Relaxed surfaces of SiBe2O4 (R-3)

Miller indices refer to the conventional cell with roughly a = 12.4 Å, c = 8.2 Å. A slab's termination, or an adsorbate's site, needn't be the most stable one. Unless it was free, the lattice is the bulk crystal's, which may come from another functional.

A (01-12) slab (36 Be, 72 O and 18 Si atoms), relaxed in r2SCAN:
126
Lattice="7.7034 0 0 0 12.4654 0 0 0 25.5863" pbc="T T F"
O 4.828 0.306 6.999
O 6.699 2.326 7.358
O 2.93 3.937 7.38
O 0.329 4.873 7.352
Be 0.551 6.499 7.442
O 7.661 7.879 7.433
Be 4.105 11.612 7.55
Be 7.001 3.723 7.836
Be 3.189 2.526 7.853
Si 5.668 1.276 7.991
O 2.613 10.828 7.996
Si 1.822 4.755 8.129
O 1.976 6.393 8.133
O 2.02 1.614 8.169
O 4.938 10.628 8.482
O 5.025 6.115 8.566
O 4.488 2.178 8.685
O 7.609 10.381 8.683
Be 1.222 11.25 8.661
Be 4.993 7.582 8.767
O 3.613 8.352 8.802
Si 7.607 8.718 8.792
Si 3.565 9.949 9.037
O 6.303 0.321 9.238
O 6.615 4.138 9.341
Be 2.383 7.336 9.341
Be 6.188 11.167 9.34
O 6.216 8.254 9.525
Si 1.681 1.376 9.697
O 1.556 4.342 9.709
Si 5.39 5.131 9.763
O 1.145 8.334 9.822
O 1.472 12.211 9.862
O 0.295 2.086 10.192
Be 4.275 2.552 10.203
O 4.135 4.197 10.233
Be 0.145 3.698 10.298
Be 6.749 1.152 10.622
O 3.276 10.375 10.575
O 2.892 1.816 10.726
Be 2.745 4.823 10.743
O 2.883 6.495 10.677
Be 6.057 7.657 11.042
O 5.905 10.678 10.966
O 5.914 6.023 11.063
Be 2.029 11.337 11.103
O 5.508 2.058 11.183
Be 0.943 8.755 11.434
O 4.631 8.329 11.508
O 0.781 10.373 11.498
Be 4.535 9.962 11.574
O 7.246 0.235 11.942
O 7.637 4.169 11.862
Si 3.39 7.367 11.958
O 7.282 8.072 12.034
Si 7.101 11.084 11.998
Be 2.684 1.405 12.285
O 2.514 4.4 12.309
Be 6.386 5.119 12.352
O 2.555 12.226 12.36
O 2.14 8.294 12.453
Si 5.293 2.527 12.729
O 1.29 2.083 12.8
O 5.144 4.149 12.787
Si 1.141 3.706 12.857
O 4.294 10.404 13.133
Be 0.048 1.114 13.234
O 3.879 6.472 13.226
O 3.92 1.833 13.278
Be 3.75 4.827 13.301
O 6.892 5.998 13.645
Si 7.037 7.614 13.588
O 6.855 10.627 13.552
Si 3.044 11.331 13.628
O 6.5 2.064 13.725
Be 1.899 8.736 14.012
O 5.653 8.325 14.088
O 1.803 10.369 14.078
Be 5.491 9.944 14.152
O 0.926 4.174 14.403
O 0.52 0.21 14.523
Be 4.405 7.361 14.484
Be 0.377 11.041 14.544
O 0.529 8.021 14.62
Be 3.689 1.41 14.843
O 3.542 4.416 14.86
O 3.551 12.203 14.909
Be 7.389 5.081 14.965
O 3.158 8.323 15.012
Be 6.289 2.535 15.289
O 2.299 2.036 15.353
Be 2.159 3.68 15.383
O 6.139 4.147 15.394
O 4.962 6.487 15.724
Si 1.044 1.101 15.823
O 5.29 10.364 15.764
O 4.878 1.891 15.877
Si 4.753 4.857 15.89
O 0.218 10.444 16.061
O 7.522 2.095 16.246
Be 0.246 7.531 16.246
Be 4.051 11.363 16.245
O 0.131 5.912 16.349
Si 2.869 8.749 16.55
Si 6.531 9.981 16.794
O 2.821 10.346 16.785
Be 1.441 11.116 16.819
O 1.946 4.054 16.901
Be 5.212 7.448 16.925
O 6.529 8.317 16.903
O 1.409 0.118 17.02
O 1.496 8.07 17.104
O 4.414 4.619 17.417
Si 4.612 1.478 17.457
O 4.459 12.305 17.453
Si 0.766 4.957 17.595
O 3.821 7.87 17.59
Be 3.245 3.707 17.733
Be 7.137 2.51 17.75
Be 2.329 7.086 18.036
Be 5.883 12.199 18.144
O 6.105 1.36 18.234
O 3.504 2.296 18.207
O 7.438 3.906 18.228
O 6.476 10.819 18.153
O 1.606 5.927 18.588

A (21-31) slab (36 Be, 72 O and 18 Si atoms), relaxed in r2SCAN:
126
Lattice="7.7034 0 0 0.5565 13.1234 0 0 0 24.4467" pbc="T T F"
O 1.719 1.633 6.935
O 7.508 11.269 7.123
O 2.264 6.665 7.215
O 4.838 7.353 7.163
O 4.273 2.307 7.445
O 7.131 2.904 7.448
Be 0.924 12.227 7.405
Be 3.082 1.383 7.509
Be 6.03 8.15 7.54
Be 1.84 5.325 7.621
O 7.398 7.537 7.63
O 2.337 11.458 7.732
Si 0.527 1.881 7.973
Si 3.488 7.346 7.984
Be 6.787 4.181 8.1
Be 2.04 9.913 8.128
O 0.04 0.338 8.337
O 2.672 4.217 8.275
O 3.211 8.958 8.39
O 5.833 9.53 8.364
Si 4.126 3.446 8.519
O 0.376 5.154 8.512
Si 7.097 10.549 8.486
O 5.363 4.543 8.653
O 3.041 0.465 8.849
O 0.745 9.703 8.932
Si 7.692 6.754 8.963
Si 3.003 12.107 9.099
Be 4.477 9.605 9.264
Be 1.551 4.047 9.427
O 3.683 6.526 9.431
O 0.983 2.572 9.462
O 4.227 11.181 9.63
O 6.844 11.664 9.681
Be 5.066 5.751 9.791
Be 8.052 12.791 9.82
O 6.352 6.748 9.922
O 1.191 7.311 9.928
O 3.963 2.777 10.026
Be 3.485 1.232 10.238
O 1.776 12.025 10.172
Be 0.961 8.886 10.326
Be 2.466 6.448 10.515
Be 5.455 11.833 10.519
O 1.941 4.886 10.726
O 4.663 8.754 10.668
O 4.691 0.319 10.873
O 7.275 0.832 10.91
Be 0.814 1.895 10.934
Be 6.06 7.939 11.026
O 7.272 9.045 11.163
O 2.179 9.57 11.18
O 2.223 1.141 11.295
O 4.914 5.018 11.273
Be 4.429 3.45 11.429
Be 1.928 11.153 11.541
Si 5.892 0.978 11.76
Si 3.445 8.708 11.759
O 2.944 7.161 11.94
O 5.617 11.007 11.926
O 5.666 2.57 12.041
O 0.578 3.11 12.063
Si 1.807 4.175 12.195
Si 7.009 10.232 12.252
O 0.535 11.297 12.383
O 3.15 11.837 12.405
O 3.2 3.4 12.52
O 5.873 7.245 12.507
Si 2.368 0.305 12.686
Si 5.372 5.699 12.688
Be 6.888 3.253 12.905
Be 4.388 10.957 13.018
O 6.037 0.142 13.152
O 3.902 9.388 13.173
O 6.637 4.836 13.267
O 1.544 5.361 13.283
Be 2.756 6.467 13.421
O 0.985 0.451 13.536
Be 8.002 12.511 13.512
O 3.569 0.964 13.573
O 6.875 9.521 13.721
O 4.153 5.652 13.779
Be 3.362 2.573 13.928
Be 6.35 7.958 13.932
Be 7.855 5.521 14.121
Be 4.775 0.051 14.209
O 7.04 2.382 14.275
O 4.853 11.629 14.421
O 7.625 7.095 14.519
O 2.465 7.659 14.525
Be 0.764 1.615 14.627
Be 3.75 8.655 14.656
O 1.972 2.742 14.766
O 4.59 3.225 14.817
O 5.133 7.88 15.016
Be 7.266 10.36 15.02
O 7.834 11.835 14.985
Be 4.339 4.801 15.182
Si 5.813 2.299 15.347
O 0.368 4.704 15.515
Si 1.124 7.653 15.484
O 5.219 0.818 15.598
O 3.454 9.864 15.793
O 0.737 9.253 15.935
Si 4.69 10.96 15.928
Si 1.719 3.858 15.961
O 0.517 0.945 16.109
O 2.983 4.877 16.083
O 5.606 5.449 16.057
O 6.144 10.189 16.172
Be 6.777 4.494 16.319
Be 2.029 10.225 16.347
Si 5.328 7.061 16.463
Si 0.586 12.525 16.474
O 6.479 2.948 16.714
O 1.419 6.87 16.816
Be 6.977 9.082 16.826
Be 2.786 6.256 16.907
Be 5.735 13.023 16.938
Be 0.189 2.179 17.042
O 1.685 11.503 16.999
O 4.544 12.099 17.002
O 6.553 7.741 17.232
O 1.308 3.138 17.324
O 3.979 7.053 17.283
O 7.098 12.774 17.511

A (0001) slab (48 Be, 96 O and 24 Si atoms), relaxed in r2SCAN:
168
Lattice="12.4654 0 0 6.2327 10.7954 0 0 0 26.064" pbc="T T F"
O 10.932 0.449 6.887
O 1.155 1.104 6.887
O 6.611 9.243 6.887
Be 12.067 1.428 7.092
Be 17.661 9.736 7.092
Be 7.669 10.427 7.092
O 8.322 0.236 7.818
O 2.276 3.471 7.818
O 8.1 7.089 7.818
Si 9.839 0.127 8.183
Si 1.423 2.211 8.183
O 12.24 2.421 8.242
Si 7.436 8.457 8.183
O 16.715 9.39 8.242
O 8.442 9.78 8.242
O 4.564 2.339 8.253
O 8.158 2.783 8.253
O 5.977 5.673 8.253
Be 7.541 1.416 8.387
Be 3.688 3.557 8.387
Be 7.469 5.823 8.387
O 4.223 0.021 9.504
O 10.379 0.933 9.505
O 1.851 1.34 9.505
O 10.335 3.647 9.504
O 4.14 7.127 9.504
O 6.468 8.523 9.505
O 6.529 1.246 9.608
Si 4.923 1.512 9.551
Be 11.297 2.334 9.553
Si 8.694 3.507 9.551
O 4.047 4.518 9.608
O 8.122 5.031 9.608
Si 5.081 5.776 9.551
Be 17.261 8.616 9.553
Be 8.839 10.64 9.553
O 12.612 4.974 9.673
O 10.467 8.181 9.673
O 14.317 8.436 9.673
Be 11.133 4.933 9.882
Be 15.092 7.175 9.882
Be 11.171 9.483 9.882
Be 9.954 0.153 10.95
Be 1.389 2.099 10.95
O 12.202 2.25 10.944
O 14.519 3.57 10.926
Si 13.577 4.919 10.93
O 8.298 7.232 10.926
Si 9.937 7.373 10.93
Be 7.356 8.544 10.95
Si 13.882 9.299 10.93
O 16.881 9.442 10.944
O 8.313 9.898 10.944
O 14.58 10.789 10.926
Be 7.4 1.334 10.981
O 4.445 2.256 10.951
O 8.29 2.722 10.951
Be 3.688 3.72 10.981
Be 7.611 5.741 10.981
O 5.964 5.818 10.951
O 10.547 5.856 11.012
O 14.586 6.206 11.012
O 12.264 9.529 11.012
O 4.157 0.009 12.332
O 10.398 0.922 12.322
O 1.833 1.329 12.322
Be 4.858 1.492 12.348
Si 11.323 2.268 12.328
Be 8.744 3.461 12.348
O 10.379 3.596 12.332
O 12.697 4.933 12.331
Be 5.096 5.842 12.348
O 4.161 7.191 12.332
O 10.389 8.128 12.331
O 6.467 8.544 12.322
O 14.31 8.529 12.331
Si 17.305 8.672 12.328
Si 8.768 10.651 12.328
O 6.487 1.349 12.371
O 4.157 4.503 12.371
O 8.054 4.943 12.371
Be 11.052 5.105 12.379
Be 14.984 7.019 12.379
Be 11.361 9.467 12.379
O 8.319 0.002 13.732
Be 9.954 0.137 13.716
Si 7.375 1.33 13.736
Be 1.375 2.106 13.716
O 12.211 2.25 13.693
O 4.4 2.269 13.742
O 8.3 2.676 13.742
O 2.075 3.59 13.732
Si 3.697 3.743 13.736
Be 13.57 4.927 13.685
Si 7.626 5.722 13.736
O 5.998 5.85 13.742
O 10.621 5.864 13.733
O 14.542 6.266 13.733
O 8.304 7.203 13.732
Be 9.947 7.375 13.685
Be 7.369 8.552 13.716
Be 13.879 9.289 13.685
O 12.234 9.461 13.733
O 16.877 9.45 13.693
O 8.308 9.89 13.693
O 4.179 0.029 15.138
O 10.409 0.877 15.113
O 1.788 1.343 15.113
O 6.496 1.348 15.12
Be 4.844 1.5 15.114
Be 11.299 2.265 15.082
Be 8.744 3.445 15.114
O 10.351 3.605 15.138
O 4.152 4.496 15.12
O 12.667 4.865 15.052
O 8.05 4.952 15.12
Si 11.049 5.095 15.134
Be 5.109 5.85 15.114
Si 14.994 7.021 15.134
O 4.168 7.162 15.138
O 10.345 8.188 15.052
O 14.384 8.538 15.052
O 6.502 8.576 15.113
Be 17.32 8.652 15.082
Si 11.353 9.475 15.134
Be 8.777 10.674 15.082
Be 13.76 4.911 16.182
Be 9.839 7.219 16.182
Be 13.798 9.461 16.182
O 10.614 5.958 16.391
O 14.464 6.213 16.391
O 12.318 9.42 16.391
Si 10.004 0.091 16.512
Be 7.402 1.264 16.511
Si 1.31 2.086 16.512
O 12.169 2.352 16.456
Be 3.627 3.753 16.511
Be 7.67 5.778 16.511
Si 7.384 8.618 16.512
O 16.809 9.362 16.456
O 8.418 9.876 16.456
O 4.382 2.258 16.559
O 8.319 2.666 16.559
O 14.475 3.577 16.56
O 5.997 5.871 16.559
O 8.326 7.266 16.56
O 14.595 10.747 16.56
Be 2.545 0.042 17.677
Be 11.157 2.183 17.677
Be 4.997 8.571 17.677
O 10.541 0.816 17.811
O 6.458 1.178 17.822
O 1.669 1.259 17.811
O 4.024 4.613 17.822
O 8.216 5.004 17.822
O 6.489 8.72 17.811
Si 4.809 1.387 17.881
Si 8.859 3.472 17.881
Si 5.029 5.937 17.881
O 3.957 0.128 18.246
O 10.376 3.363 18.246
O 4.365 7.305 18.246
Be 6.631 2.171 18.972
Be 4.797 3.967 18.972
Be 7.27 4.658 18.972
O 5.077 2.495 19.177
O 7.766 3.15 19.177
O 5.855 5.151 19.177

A (11-20) slab (24 Be, 48 O and 12 Si atoms), relaxed in r2SCAN:
84
Lattice="7.7034 0 0 2.9388 7.6993 0 0 0 26.6012" pbc="T T F"
O 6.831 0.665 6.867
O 1.955 1.457 7.321
O 2.881 4.066 7.314
Si 2.445 2.743 8.073
Be 1.468 0.465 8.314
Si 6.579 1.068 8.32
Be 3.286 5.063 8.319
O 6.306 2.683 8.848
Be 8.463 6.346 8.819
Be 7.5 3.69 8.894
O 7.26 5.293 8.914
O 5.304 0.164 8.991
O 3.674 2.281 9.117
O 4.659 4.853 9.093
O 5.609 7.379 9.087
O 7.923 0.631 9.241
O 1.232 3.217 9.168
O 9.896 5.8 9.197
Be 4.897 3.206 9.521
Be 3.918 0.75 9.553
Si 5.841 5.859 9.577
Be 0.388 0.599 10.813
Be 1.406 3.124 10.778
Si 2.37 5.722 10.835
O 4.065 0.649 11.209
O 5.064 3.214 11.186
O 6.035 5.78 11.196
O 1.6 1.596 11.293
O 2.587 4.174 11.278
O 3.561 6.715 11.305
O 7.663 3.676 11.404
O 8.652 6.248 11.434
O 6.699 1.125 11.49
Be 5.461 0.12 11.859
Si 6.441 2.684 11.871
Be 7.426 5.251 11.881
Si 2.865 1.113 12.197
Be 3.855 3.68 12.185
Be 4.833 6.233 12.221
O 3.348 2.392 13.098
O 4.344 4.943 13.104
O 5.329 7.537 13.101
O 5.313 0.163 13.5
O 6.298 2.756 13.497
O 7.294 5.307 13.504
Be 5.809 1.466 14.38
Be 6.787 4.019 14.416
Si 7.777 6.586 14.404
Be 3.216 2.448 14.72
Si 4.201 5.015 14.73
Be 5.182 7.58 14.743
O 3.944 6.575 15.111
O 1.99 1.451 15.167
O 2.98 4.024 15.198
O 7.081 0.984 15.296
O 8.056 3.525 15.324
O 9.042 6.103 15.308
O 4.607 1.92 15.405
O 5.578 4.485 15.415
O 6.577 7.05 15.393
Si 8.272 1.977 15.766
Be 9.236 4.576 15.823
Be 10.254 7.1 15.788
Si 4.802 1.841 17.024
Be 6.724 6.949 17.048
Be 5.745 4.493 17.08
O 0.746 1.899 17.405
O 9.41 4.482 17.433
O 2.719 7.069 17.36
O 5.033 0.32 17.514
O 5.983 2.846 17.508
O 6.968 5.419 17.484
O 5.338 7.535 17.61
O 3.382 2.407 17.687
Be 3.142 4.01 17.707
Be 2.18 1.354 17.782
O 4.336 5.017 17.753
Be 7.356 2.637 18.282
Si 4.063 6.631 18.282
Be 9.174 7.234 18.287
Si 8.197 4.956 18.528
O 7.761 3.633 19.287
O 8.687 6.242 19.28
O 3.811 7.034 19.734
